Relaxed point defects in WRu3 (P63/mmc)

Each is one defect in a periodic cell, named by the atoms that it adds and removes. Nearby atoms may have rearranged, and its site needn't be the most stable one. Unless it was free, the lattice is the bulk crystal's, which may come from another functional.

Cu in place of one W atom (CuRu36W11), relaxed in r2SCAN:
48
Lattice="8.2022 4.7355 0 -8.2022 4.7355 0 27.3407 0 8.6763" pbc="T T T"
Ru 4.093 0.794 1.085
Ru 8.202 3.148 1.085
Cu 0 3.157 1.085
Ru 2.736 3.166 1.091
W 5.468 3.157 1.105
Ru -1.376 5.522 1.091
Ru 1.376 5.522 1.079
Ru 4.109 5.53 1.085
Ru 6.842 5.518 1.091
Ru 9.562 5.518 1.079
W 2.734 7.893 1.064
Ru 5.466 7.902 1.079
Ru 10.934 1.578 3.249
Ru 9.57 3.949 3.249
Ru 12.305 3.945 3.249
Ru 15.077 3.92 3.236
Ru 8.205 6.362 3.236
Ru 9.526 8.661 3.236
W 8.198 1.587 3.255
Ru 4.104 3.948 3.253
Ru 6.835 3.943 3.253
W 5.463 6.307 3.255
W 10.945 6.313 3.255
Ru 13.668 6.315 3.253
W 19.138 7.893 5.311
Ru 17.761 0.783 5.423
Ru 13.67 3.169 5.423
Ru 19.129 3.158 5.393
W 21.873 3.157 5.423
Ru 15.041 5.516 5.393
Ru 17.782 5.519 5.423
Ru 23.245 5.532 5.393
W 16.404 3.157 5.535
Ru 12.3 5.516 5.452
Ru 20.5 5.532 5.452
Ru 16.414 7.894 5.452
Ru 21.875 1.58 7.592
W 24.597 1.578 7.591
Ru 17.771 3.949 7.597
Ru 20.505 3.943 7.592
Ru 23.237 3.948 7.592
Ru 26.017 3.925 7.61
Ru 28.668 3.92 7.61
W 21.878 6.307 7.591
Ru 24.609 6.313 7.597
W 27.344 6.322 7.591
Ru 19.135 6.362 7.61
Ru 23.238 8.68 7.597

Cu in place of one Ru atom (CuRu35W12), relaxed in r2SCAN:
48
Lattice="8.2022 4.7355 0 -8.2022 4.7355 0 27.3407 0 8.6763" pbc="T T T"
Ru 4.082 0.809 1.082
W -0.028 3.17 1.085
Cu 2.734 3.174 1.085
W 5.496 3.17 1.084
Ru 8.216 3.158 1.095
Ru -1.367 5.524 1.083
Ru 1.363 5.508 1.086
Ru 4.105 5.508 1.084
Ru 6.835 5.524 1.086
Ru 9.588 5.544 1.088
W 2.734 7.898 1.085
Ru 5.455 7.894 1.074
Ru 10.934 1.582 3.246
Ru 4.087 3.941 3.245
Ru 12.301 3.95 3.246
Ru 15.034 3.944 3.248
Ru 8.202 6.314 3.244
W 8.201 1.579 3.257
Ru 6.838 3.944 3.255
Ru 9.57 3.948 3.257
W 5.468 6.321 3.254
W 10.939 6.313 3.311
Ru 13.673 6.309 3.258
Ru 9.583 8.679 3.25
Ru 17.772 0.786 5.423
Ru 13.671 3.156 5.408
W 16.404 3.168 5.423
Ru 19.138 3.156 5.438
W 21.869 3.156 5.418
Ru 12.296 5.509 5.431
Ru 15.038 5.517 5.43
Ru 17.771 5.517 5.415
Ru 20.513 5.509 5.414
Ru 23.239 5.522 5.422
Ru 16.404 7.89 5.423
W 19.142 7.891 5.428
W 21.87 6.313 7.535
Ru 21.874 1.582 7.599
W 24.608 1.579 7.589
Ru 17.775 3.944 7.598
Ru 20.508 3.95 7.6
Ru 23.239 3.948 7.588
Ru 25.971 3.944 7.59
Ru 28.722 3.941 7.6
Ru 19.135 6.309 7.587
Ru 24.606 6.314 7.602
W 27.34 6.321 7.591
Ru 23.226 8.679 7.595

Ag in place of one W atom (AgRu36W11), relaxed in r2SCAN:
48
Lattice="8.2022 4.7355 0 -8.2022 4.7355 0 27.3407 0 8.6763" pbc="T T T"
Ru 4.094 0.793 1.085
Ru 8.202 3.149 1.085
Ag 0 3.157 1.085
Ru 2.765 3.171 1.087
W 5.468 3.157 1.1
Ru -1.395 5.544 1.087
Ru 1.395 5.544 1.082
Ru 4.108 5.529 1.085
Ru 6.832 5.491 1.087
Ru 9.572 5.491 1.082
W 2.734 7.893 1.069
Ru 5.437 7.907 1.082
W 8.199 1.584 3.245
W 5.465 6.308 3.245
W 10.943 6.315 3.245
Ru 10.936 1.579 3.254
Ru 4.105 3.946 3.256
Ru 6.833 3.943 3.256
Ru 9.57 3.946 3.254
Ru 12.303 3.946 3.254
Ru 15.056 3.934 3.278
Ru 8.203 6.336 3.278
Ru 13.668 6.318 3.256
Ru 9.55 8.672 3.278
W 19.138 7.893 5.328
Ru 17.765 0.786 5.423
Ru 13.67 3.164 5.423
Ru 19.136 3.155 5.398
W 21.873 3.157 5.423
Ru 12.3 5.524 5.447
Ru 15.04 5.524 5.398
Ru 17.778 5.521 5.423
Ru 20.506 5.528 5.447
Ru 23.239 5.528 5.398
Ru 16.407 7.891 5.447
W 16.404 3.157 5.517
Ru 21.874 1.582 7.589
W 24.6 1.579 7.6
Ru 17.771 3.946 7.591
Ru 20.508 3.943 7.589
Ru 23.235 3.946 7.589
Ru 25.993 3.936 7.568
Ru 28.689 3.934 7.568
Ru 19.137 6.336 7.568
W 21.875 6.308 7.6
Ru 24.607 6.315 7.591
W 27.344 6.319 7.6
Ru 23.24 8.681 7.591

Ag in place of one Ru atom (AgRu35W12), relaxed in r2SCAN:
48
Lattice="8.2022 4.7355 0 -8.2022 4.7355 0 27.3407 0 8.6763" pbc="T T T"
Ru 4.089 0.77 1.081
W -0.07 3.174 1.086
Ag 2.734 3.168 1.085
W 5.538 3.174 1.083
Ru 8.214 3.159 1.093
Ru -1.37 5.525 1.083
Ru 1.344 5.528 1.085
Ru 4.124 5.528 1.084
Ru 6.838 5.525 1.086
Ru 9.581 5.506 1.088
W 2.734 7.893 1.085
Ru 5.456 7.895 1.077
Ru 10.936 1.582 3.246
Ru 12.3 3.948 3.25
Ru 8.207 6.317 3.235
W 8.199 1.579 3.261
Ru 6.842 3.945 3.254
Ru 9.57 3.947 3.258
Ru 15.031 3.948 3.251
Ru 4.113 3.957 3.278
W 5.473 6.319 3.254
W 10.937 6.282 3.346
Ru 13.669 6.31 3.251
Ru 9.56 8.698 3.286
Ru 17.767 0.786 5.428
Ru 13.67 3.157 5.413
W 16.404 3.167 5.423
Ru 19.138 3.157 5.432
W 21.874 3.156 5.419
Ru 12.299 5.512 5.43
Ru 15.038 5.523 5.425
Ru 17.77 5.523 5.421
Ru 20.509 5.512 5.416
Ru 23.244 5.521 5.418
Ru 16.404 7.892 5.423
W 19.137 7.892 5.427
W 21.872 6.282 7.499
Ru 21.873 1.582 7.6
W 24.609 1.579 7.585
Ru 17.778 3.948 7.595
Ru 20.509 3.948 7.596
Ru 23.239 3.947 7.587
Ru 25.966 3.945 7.591
Ru 28.696 3.957 7.567
Ru 19.14 6.31 7.595
Ru 24.602 6.317 7.611
W 27.336 6.319 7.591
Ru 23.249 8.698 7.559

Li in place of one W atom (LiRu36W11), relaxed in r2SCAN:
48
Lattice="8.2022 4.7355 0 -8.2022 4.7355 0 27.3407 0 8.6763" pbc="T T T"
Ru 4.093 0.794 1.085
Ru 8.202 3.147 1.085
Li 0 3.157 1.085
Ru 2.745 3.168 1.091
W 5.468 3.157 1.104
Ru -1.382 5.529 1.091
Ru 1.382 5.529 1.078
Ru 4.109 5.53 1.085
Ru 6.839 5.51 1.091
Ru 9.566 5.51 1.078
W 2.734 7.893 1.065
Ru 5.457 7.903 1.078
W 8.199 1.578 3.248
Ru 10.939 1.577 3.249
Ru 9.567 3.945 3.249
Ru 12.303 3.949 3.249
Ru 15.081 3.919 3.246
W 5.471 6.312 3.248
W 10.937 6.317 3.248
Ru 8.204 6.366 3.246
Ru 9.524 8.658 3.246
Ru 6.836 3.937 3.255
Ru 4.108 3.952 3.255
Ru 13.662 6.318 3.255
W 19.138 7.893 5.301
Ru 17.761 0.783 5.423
Ru 13.67 3.169 5.423
Ru 19.128 3.158 5.39
W 21.873 3.157 5.423
Ru 15.042 5.516 5.39
Ru 17.782 5.519 5.423
Ru 23.245 5.533 5.39
W 16.404 3.157 5.545
Ru 12.299 5.516 5.456
Ru 20.5 5.533 5.456
Ru 16.415 7.894 5.456
Ru 21.881 1.582 7.59
W 24.606 1.582 7.597
Ru 17.774 3.945 7.596
Ru 20.504 3.937 7.59
Ru 26.019 3.922 7.6
Ru 28.664 3.919 7.6
Ru 23.232 3.952 7.59
W 21.87 6.312 7.597
Ru 24.604 6.313 7.596
W 27.344 6.313 7.597
Ru 19.136 6.366 7.6
Ru 23.24 8.684 7.596

Li in place of one Ru atom (LiRu35W12), relaxed in r2SCAN:
48
Lattice="8.2022 4.7355 0 -8.2022 4.7355 0 27.3407 0 8.6763" pbc="T T T"
Ru 4.082 0.808 1.082
W -0.049 3.177 1.087
Li 2.734 3.203 1.085
W 5.517 3.177 1.082
Ru 8.213 3.16 1.093
Ru -1.367 5.524 1.085
Ru 1.356 5.514 1.086
Ru 4.112 5.514 1.083
Ru 6.835 5.524 1.085
Ru 9.588 5.544 1.087
W 2.734 7.907 1.085
Ru 5.457 7.896 1.076
Ru 10.935 1.576 3.234
Ru 4.088 3.935 3.25
Ru 12.301 3.947 3.248
Ru 8.21 6.316 3.239
W 8.196 1.581 3.259
Ru 6.842 3.945 3.258
Ru 9.57 3.946 3.256
Ru 15.031 3.946 3.252
W 5.474 6.323 3.256
W 10.94 6.305 3.328
Ru 13.667 6.31 3.26
Ru 9.582 8.676 3.256
Ru 17.772 0.784 5.426
Ru 13.671 3.154 5.411
W 16.404 3.162 5.423
Ru 19.138 3.154 5.434
W 21.869 3.152 5.419
Ru 12.298 5.507 5.435
Ru 15.038 5.515 5.431
Ru 17.77 5.515 5.414
Ru 20.511 5.507 5.41
Ru 23.239 5.519 5.419
Ru 16.404 7.888 5.423
W 19.142 7.888 5.427
W 21.869 6.305 7.517
Ru 21.874 1.576 7.611
W 24.612 1.581 7.586
Ru 17.778 3.946 7.593
Ru 20.508 3.947 7.598
Ru 23.239 3.946 7.589
Ru 25.967 3.945 7.587
Ru 28.721 3.935 7.596
Ru 19.142 6.31 7.586
Ru 24.599 6.316 7.607
W 27.335 6.323 7.59
Ru 23.227 8.676 7.589

Al in place of one W atom (AlRu36W11), relaxed in r2SCAN:
48
Lattice="8.2022 4.7355 0 -8.2022 4.7355 0 27.3407 0 8.6763" pbc="T T T"
Ru 4.093 0.794 1.085
Ru 8.202 3.148 1.085
Al 0 3.157 1.085
Ru 2.746 3.158 1.092
W 5.468 3.157 1.103
Ru -1.374 5.534 1.092
Ru 1.374 5.534 1.077
Ru 4.109 5.53 1.085
Ru 6.831 5.514 1.092
Ru 9.574 5.514 1.077
W 2.734 7.893 1.066
Ru 5.457 7.894 1.077
Ru 10.935 1.58 3.245
Ru 9.571 3.946 3.245
Ru 12.302 3.945 3.245
W 8.2 1.589 3.266
Ru 4.106 3.948 3.252
Ru 6.834 3.941 3.252
Ru 15.064 3.927 3.257
W 5.46 6.307 3.266
Ru 8.205 6.347 3.257
W 10.947 6.311 3.266
Ru 13.666 6.318 3.252
Ru 9.539 8.668 3.257
W 19.138 7.893 5.322
Ru 17.758 0.782 5.423
Ru 13.67 3.172 5.423
Ru 19.132 3.159 5.4
W 21.873 3.157 5.423
Ru 12.302 5.518 5.446
Ru 15.039 5.518 5.4
Ru 17.785 5.517 5.423
Ru 20.5 5.529 5.446
Ru 23.245 5.529 5.4
Ru 16.411 7.895 5.446
W 16.404 3.157 5.523
Ru 21.877 1.582 7.593
W 24.596 1.575 7.58
Ru 17.77 3.946 7.601
Ru 20.507 3.941 7.593
Ru 23.234 3.948 7.593
Ru 26.004 3.933 7.588
Ru 28.681 3.927 7.588
Ru 19.135 6.347 7.588
W 21.881 6.307 7.58
Ru 24.607 6.316 7.601
W 27.343 6.325 7.58
Ru 23.24 8.68 7.601

Al in place of one Ru atom (AlRu35W12), relaxed in r2SCAN:
48
Lattice="8.2022 4.7355 0 -8.2022 4.7355 0 27.3407 0 8.6763" pbc="T T T"
Ru 4.084 0.823 1.082
W -0.068 3.171 1.089
Al 2.734 3.222 1.085
W 5.536 3.171 1.08
Ru 8.215 3.166 1.093
Ru -1.371 5.532 1.084
Ru 1.358 5.534 1.084
Ru 4.11 5.534 1.085
Ru 6.839 5.532 1.085
Ru 9.586 5.559 1.088
W 2.734 7.899 1.085
Ru 5.455 7.901 1.076
Ru 10.932 1.576 3.236
Ru 12.303 3.949 3.24
Ru 15.03 3.945 3.246
Ru 8.199 6.313 3.242
W 8.201 1.577 3.259
Ru 4.094 3.93 3.26
Ru 6.842 3.943 3.258
Ru 9.568 3.951 3.254
W 5.469 6.316 3.251
Ru 13.677 6.308 3.263
Ru 9.577 8.671 3.267
W 10.94 6.29 3.361
Ru 17.768 0.78 5.433
W 21.872 3.15 5.433
Ru 13.67 3.152 5.41
W 16.404 3.166 5.423
Ru 19.138 3.152 5.435
Ru 12.303 5.502 5.433
Ru 15.038 5.515 5.422
Ru 17.771 5.515 5.424
Ru 20.506 5.502 5.412
Ru 23.243 5.515 5.413
Ru 16.404 7.887 5.423
W 19.139 7.886 5.412
W 21.869 6.29 7.484
Ru 21.877 1.576 7.609
W 24.608 1.577 7.586
Ru 17.779 3.945 7.599
Ru 20.506 3.949 7.606
Ru 25.967 3.943 7.587
Ru 28.715 3.93 7.586
Ru 23.241 3.951 7.592
Ru 19.132 6.308 7.582
Ru 24.61 6.313 7.603
W 27.34 6.316 7.594
Ru 23.231 8.671 7.578

As in place of one W atom (AsRu36W11), relaxed in r2SCAN:
48
Lattice="8.2022 4.7355 0 -8.2022 4.7355 0 27.3407 0 8.6763" pbc="T T T"
Ru 4.095 0.793 1.085
As 0 3.157 1.085
Ru 2.764 3.152 1.095
W 5.468 3.157 1.103
Ru 8.202 3.15 1.085
Ru 4.107 5.528 1.085
Ru 6.816 5.501 1.095
Ru 9.588 5.501 1.074
Ru -1.378 5.553 1.095
Ru 1.378 5.553 1.074
W 2.734 7.893 1.066
Ru 5.438 7.888 1.074
Ru 10.932 1.583 3.245
Ru 9.575 3.947 3.245
Ru 12.301 3.941 3.245
Ru 15.057 3.928 3.248
Ru 8.208 6.34 3.248
Ru 9.544 8.674 3.248
W 8.201 1.604 3.281
Ru 4.106 3.947 3.253
Ru 6.833 3.942 3.253
W 5.447 6.3 3.281
W 10.959 6.302 3.281
Ru 13.667 6.318 3.253
W 19.138 7.893 5.335
Ru 17.756 0.78 5.423
Ru 13.67 3.175 5.423
Ru 19.131 3.16 5.399
W 21.873 3.157 5.423
Ru 12.302 5.517 5.447
Ru 15.038 5.517 5.399
Ru 17.787 5.516 5.423
Ru 20.499 5.53 5.447
Ru 23.246 5.53 5.399
Ru 16.412 7.896 5.447
W 16.404 3.157 5.51
Ru 21.876 1.583 7.592
W 24.584 1.567 7.565
Ru 17.765 3.947 7.6
Ru 20.507 3.942 7.592
Ru 23.234 3.947 7.592
Ru 25.999 3.938 7.598
Ru 28.688 3.928 7.598
Ru 19.133 6.34 7.598
W 21.894 6.3 7.565
Ru 24.611 6.319 7.6
W 27.342 6.339 7.565
Ru 23.242 8.676 7.6

As in place of one Ru atom (AsRu35W12), relaxed in r2SCAN:
48
Lattice="8.2022 4.7355 0 -8.2022 4.7355 0 27.3407 0 8.6763" pbc="T T T"
Ru 4.087 0.819 1.081
W -0.083 3.169 1.088
As 2.734 3.218 1.085
W 5.551 3.169 1.081
Ru 8.218 3.166 1.094
Ru -1.372 5.537 1.085
Ru 1.358 5.547 1.085
Ru 4.11 5.547 1.084
Ru 6.84 5.537 1.084
Ru 9.584 5.554 1.088
W 2.734 7.898 1.085
Ru 5.453 7.902 1.075
Ru 10.932 1.579 3.24
Ru 15.03 3.943 3.242
Ru 12.305 3.95 3.239
W 5.469 6.317 3.25
Ru 8.197 6.314 3.242
W 8.198 1.579 3.266
Ru 4.093 3.934 3.257
Ru 6.84 3.942 3.254
Ru 9.566 3.951 3.255
Ru 13.679 6.308 3.263
Ru 9.577 8.672 3.267
W 10.94 6.272 3.38
Ru 17.765 0.779 5.432
Ru 13.67 3.15 5.41
W 16.404 3.174 5.423
Ru 19.139 3.15 5.435
W 21.873 3.154 5.433
Ru 12.303 5.497 5.435
Ru 15.035 5.513 5.424
Ru 17.773 5.513 5.421
Ru 20.506 5.497 5.411
Ru 23.246 5.515 5.413
Ru 16.404 7.887 5.423
W 19.138 7.89 5.413
W 21.869 6.272 7.466
Ru 21.877 1.579 7.605
W 24.611 1.579 7.58
Ru 17.779 3.943 7.603
Ru 25.969 3.942 7.592
Ru 28.716 3.934 7.588
Ru 20.504 3.95 7.607
Ru 23.243 3.951 7.591
Ru 19.13 6.308 7.582
Ru 24.612 6.314 7.603
W 27.34 6.317 7.595
Ru 23.232 8.672 7.578

Sn in place of one W atom (Ru36SnW11), relaxed in r2SCAN:
48
Lattice="8.2022 4.7355 0 -8.2022 4.7355 0 27.3407 0 8.6763" pbc="T T T"
Ru 4.096 0.792 1.085
Sn 0 3.157 1.085
Ru 2.783 3.157 1.09
W 5.468 3.157 1.097
Ru 8.202 3.151 1.085
Ru 4.107 5.528 1.085
Ru 6.811 5.482 1.09
Ru 9.594 5.482 1.079
Ru -1.392 5.567 1.09
Ru 1.392 5.567 1.079
W 2.734 7.893 1.072
Ru 5.419 7.893 1.079
Ru 10.937 1.584 3.249
Ru 9.573 3.943 3.249
Ru 12.299 3.944 3.249
W 8.202 1.593 3.267
Ru 4.109 3.945 3.254
Ru 6.83 3.941 3.254
Ru 15.037 3.945 3.299
W 5.455 6.306 3.267
Ru 8.203 6.314 3.299
W 10.949 6.307 3.267
Ru 13.668 6.321 3.254
Ru 9.568 8.683 3.299
Ru 17.762 0.784 5.423
Ru 13.67 3.168 5.423
Ru 19.14 3.157 5.409
W 21.873 3.157 5.423
Ru 12.304 5.526 5.437
Ru 15.036 5.526 5.409
Ru 17.781 5.519 5.423
Ru 20.506 5.523 5.437
Ru 23.239 5.523 5.409
Ru 16.403 7.893 5.437
W 19.138 7.893 5.355
W 16.404 3.157 5.49
Ru 25.974 3.947 7.547
Ru 28.708 3.945 7.547
Ru 19.137 6.314 7.547
Ru 21.875 1.586 7.591
W 24.593 1.572 7.579
Ru 17.767 3.943 7.596
Ru 20.511 3.941 7.591
Ru 23.232 3.945 7.591
W 21.885 6.306 7.579
Ru 24.606 6.319 7.596
W 27.341 6.329 7.579
Ru 23.244 8.68 7.596

Sn in place of one Ru atom (Ru35SnW12), relaxed in r2SCAN:
48
Lattice="8.2022 4.7355 0 -8.2022 4.7355 0 27.3407 0 8.6763" pbc="T T T"
Ru 4.1 0.782 1.081
W -0.115 3.171 1.087
Sn 2.734 3.197 1.085
W 5.583 3.171 1.082
Ru 8.217 3.168 1.091
Ru -1.374 5.536 1.084
Ru 6.843 5.536 1.085
Ru 9.571 5.517 1.088
Ru 1.341 5.562 1.084
Ru 4.127 5.562 1.085
W 2.734 7.894 1.085
Ru 5.453 7.903 1.078
Ru 10.933 1.578 3.238
Ru 12.304 3.947 3.245
Ru 15.027 3.948 3.247
Ru 8.2 6.316 3.237
W 8.199 1.579 3.265
Ru 4.117 3.948 3.297
Ru 6.846 3.944 3.256
Ru 9.566 3.949 3.257
W 5.471 6.315 3.251
Ru 13.676 6.31 3.258
Ru 9.556 8.69 3.306
W 10.938 6.257 3.401
Ru 17.761 0.778 5.439
Ru 13.671 3.152 5.41
W 16.404 3.168 5.423
Ru 19.138 3.152 5.435
W 21.878 3.151 5.438
Ru 12.308 5.504 5.431
Ru 15.038 5.522 5.414
Ru 17.771 5.522 5.431
Ru 20.501 5.504 5.414
Ru 23.25 5.514 5.407
Ru 16.404 7.888 5.423
W 19.133 7.887 5.408
W 21.871 6.257 7.445
Ru 28.692 3.948 7.548
Ru 23.253 8.69 7.539
Ru 21.876 1.578 7.608
W 24.61 1.579 7.58
Ru 17.782 3.948 7.598
Ru 20.505 3.947 7.601
Ru 23.243 3.949 7.589
Ru 25.963 3.944 7.59
Ru 19.133 6.31 7.588
Ru 24.609 6.316 7.609
W 27.338 6.315 7.594

Hf in place of one W atom (HfRu36W11), relaxed in r2SCAN:
48
Lattice="8.2022 4.7355 0 -8.2022 4.7355 0 27.3407 0 8.6763" pbc="T T T"
Ru 4.103 0.788 1.085
Hf 0 3.157 1.085
Ru 2.777 3.162 1.081
W 5.468 3.157 1.08
Ru 8.202 3.16 1.085
Ru 4.099 5.523 1.085
Ru 6.818 5.485 1.081
Ru 9.586 5.485 1.088
Ru -1.393 5.559 1.081
Ru 1.393 5.559 1.088
W 2.734 7.893 1.089
Ru 5.425 7.898 1.088
W 8.203 1.565 3.234
W 5.479 6.322 3.234
W 10.924 6.32 3.234
Ru 10.946 1.586 3.261
Ru 4.111 3.948 3.261
Ru 6.831 3.937 3.261
Ru 9.571 3.934 3.261
Ru 12.292 3.951 3.261
Ru 15.017 3.962 3.303
Ru 8.199 6.289 3.303
Ru 13.664 6.322 3.261
Ru 9.593 8.692 3.303
Ru 17.777 0.792 5.423
Ru 13.67 3.151 5.423
W 16.404 3.157 5.398
Ru 19.145 3.151 5.43
W 21.873 3.157 5.423
Ru 12.301 5.534 5.415
Ru 15.04 5.534 5.43
Ru 17.766 5.528 5.423
Ru 20.514 5.522 5.415
Ru 23.231 5.522 5.43
Ru 16.398 7.886 5.415
W 19.138 7.893 5.447
Ru 25.95 3.956 7.543
Ru 28.728 3.962 7.543
Ru 19.142 6.289 7.543
Ru 21.879 1.587 7.585
W 24.619 1.584 7.611
Ru 17.77 3.934 7.584
Ru 20.509 3.937 7.585
Ru 23.229 3.948 7.585
W 21.861 6.322 7.611
Ru 24.597 6.321 7.584
W 27.34 6.301 7.611
Ru 23.251 8.687 7.584

Hf in place of one Ru atom (HfRu35W12), relaxed in r2SCAN:
48
Lattice="8.2022 4.7355 0 -8.2022 4.7355 0 27.3407 0 8.6763" pbc="T T T"
Ru 4.103 0.813 1.088
W -0.14 3.149 1.089
W 5.608 3.149 1.08
Ru 8.203 3.176 1.085
Hf 2.734 3.262 1.085
Ru -1.369 5.53 1.086
Ru 6.837 5.53 1.084
Ru 9.567 5.548 1.081
Ru 1.333 5.577 1.084
Ru 4.135 5.577 1.085
W 2.734 7.905 1.085
Ru 5.468 7.912 1.085
Ru 10.934 1.564 3.227
Ru 9.565 3.947 3.243
Ru 12.303 3.943 3.241
Ru 8.213 6.321 3.238
W 8.194 1.577 3.273
Ru 4.13 3.924 3.298
Ru 6.842 3.946 3.262
Ru 15.031 3.952 3.257
W 5.478 6.309 3.26
Ru 13.664 6.314 3.26
Ru 9.548 8.671 3.299
W 10.938 6.247 3.406
Ru 17.763 0.777 5.441
Ru 13.67 3.155 5.428
W 16.404 3.15 5.423
Ru 19.139 3.155 5.418
Ru 12.317 5.516 5.433
Ru 15.038 5.525 5.413
Ru 17.771 5.525 5.432
Ru 20.492 5.516 5.412
Ru 23.248 5.513 5.404
Ru 16.404 7.889 5.423
W 19.127 7.881 5.392
W 21.884 3.145 5.453
W 21.871 6.247 7.44
Ru 28.679 3.924 7.548
Ru 23.261 8.671 7.547
Ru 21.875 1.564 7.619
W 24.615 1.577 7.572
Ru 20.505 3.943 7.604
Ru 23.244 3.947 7.603
Ru 25.967 3.946 7.584
Ru 17.777 3.952 7.588
Ru 19.145 6.314 7.585
Ru 24.595 6.321 7.607
W 27.331 6.309 7.586

V in place of one W atom (Ru36VW11), relaxed in r2SCAN:
48
Lattice="8.2022 4.7355 0 -8.2022 4.7355 0 27.3407 0 8.6763" pbc="T T T"
Ru 4.099 0.79 1.085
V 0 3.157 1.085
Ru 2.72 3.157 1.085
W 5.468 3.157 1.09
Ru 8.202 3.155 1.085
Ru -1.36 5.513 1.085
Ru 1.36 5.513 1.084
Ru 4.103 5.526 1.085
Ru 6.842 5.537 1.085
Ru 9.562 5.537 1.084
W 2.734 7.893 1.08
Ru 5.482 7.893 1.084
Ru 15.051 3.937 3.237
Ru 8.204 6.33 3.237
Ru 9.554 8.675 3.237
W 8.202 1.578 3.257
Ru 10.937 1.58 3.251
Ru 4.102 3.947 3.253
Ru 6.835 3.945 3.253
Ru 9.57 3.945 3.251
Ru 12.302 3.946 3.251
W 5.469 6.315 3.257
W 10.935 6.315 3.257
Ru 13.669 6.315 3.253
Ru 17.769 0.788 5.423
Ru 13.67 3.16 5.423
W 16.404 3.157 5.435
Ru 19.134 3.158 5.416
W 21.873 3.157 5.423
Ru 12.302 5.521 5.43
Ru 15.039 5.521 5.416
Ru 17.774 5.523 5.423
Ru 20.503 5.528 5.43
Ru 23.242 5.528 5.416
Ru 16.409 7.893 5.43
W 19.138 7.893 5.41
Ru 21.874 1.579 7.593
W 24.607 1.579 7.589
Ru 17.77 3.945 7.594
Ru 20.505 3.945 7.593
Ru 23.238 3.947 7.593
Ru 25.989 3.94 7.608
Ru 28.695 3.937 7.608
Ru 19.137 6.33 7.608
W 21.872 6.315 7.589
Ru 24.606 6.316 7.594
W 27.341 6.313 7.589
Ru 23.241 8.681 7.594

V in place of one Ru atom (Ru35VW12), relaxed in r2SCAN:
48
Lattice="8.2022 4.7355 0 -8.2022 4.7355 0 27.3407 0 8.6763" pbc="T T T"
Ru 4.084 0.865 1.088
W -0.067 3.147 1.087
W 5.535 3.147 1.082
Ru 8.203 3.173 1.089
V 2.734 3.296 1.085
Ru -1.364 5.527 1.087
Ru 1.362 5.541 1.085
Ru 4.106 5.541 1.084
Ru 6.833 5.527 1.082
Ru 9.586 5.6 1.081
W 2.734 7.903 1.085
Ru 5.467 7.909 1.081
Ru 10.933 1.572 3.237
Ru 4.094 3.907 3.226
Ru 12.305 3.948 3.235
Ru 9.566 3.951 3.242
W 5.469 6.311 3.249
Ru 8.204 6.312 3.248
Ru 9.582 8.647 3.229
W 8.2 1.573 3.265
Ru 6.833 3.945 3.262
Ru 15.038 3.944 3.257
Ru 13.674 6.309 3.265
W 10.939 6.284 3.351
Ru 17.77 0.781 5.431
W 21.876 3.147 5.445
Ru 13.666 3.153 5.431
W 16.404 3.155 5.423
Ru 19.142 3.153 5.414
Ru 12.308 5.51 5.435
Ru 15.038 5.513 5.427
Ru 17.771 5.513 5.418
Ru 20.501 5.51 5.41
Ru 23.241 5.517 5.415
Ru 16.404 7.888 5.423
W 19.135 7.883 5.401
W 21.869 6.284 7.494
Ru 21.876 1.572 7.608
W 24.609 1.573 7.581
Ru 17.77 3.944 7.589
Ru 20.504 3.948 7.61
Ru 25.976 3.945 7.583
Ru 28.715 3.907 7.619
Ru 23.243 3.951 7.603
Ru 19.135 6.309 7.58
Ru 24.605 6.312 7.597
W 27.34 6.311 7.596
Ru 23.227 8.647 7.617
